Relaxed point defects in ZrPd2Lu (P4/nmm)

Each is one defect in a periodic cell, named by the atoms that it adds and removes. Nearby atoms may have rearranged, and its site needn't be the most stable one. Unless it was free, the lattice is the bulk crystal's, which may come from another functional.

One interstitial H atom (HLu8Pd16Zr8), relaxed in r2SCAN with the lattice free:
33
Lattice="-3.4071 -3.4071 0 -3.4071 0 26.8024 0 0 -53.6049" pbc="T T T"
Pd -3.406 -1.703 -39.423
Zr -1.701 -0.001 -38.074
Pd -3.409 -1.703 -36.478
Lu -1.701 -0.001 -34.671
Pd -3.412 -1.703 -32.956
Lu -1.701 -0.004 -31.249
Pd -3.419 -1.703 -29.42
Zr -1.701 -0.049 -27.845
H -5.108 -1.703 -26.804
Zr -3.355 -1.703 -25.762
Pd -5.108 -3.393 -24.187
Lu -3.4 -1.703 -22.358
Pd -5.108 -3.399 -20.651
Lu -3.403 -1.703 -18.936
Pd -5.108 -3.402 -17.13
Zr -3.404 -1.703 -15.533
Pd -5.108 -3.405 -14.185
Pd -3.403 -1.703 -12.62
Zr -5.108 -3.406 -11.272
Pd -3.401 -1.703 -9.675
Lu -5.108 -3.405 -7.869
Pd -3.398 -1.703 -6.154
Lu -5.108 -3.402 -4.447
Pd -3.391 -1.703 -2.618
Zr -5.108 -3.357 -1.043
Zr -3.454 -1.703 1.041
Pd -1.701 -0.014 2.615
Lu -3.41 -1.703 4.445
Pd -1.701 -0.007 6.152
Lu -3.406 -1.703 7.866
Pd -1.701 -0.004 9.673
Zr -3.406 -1.703 11.269
Pd -1.701 -0.001 12.618
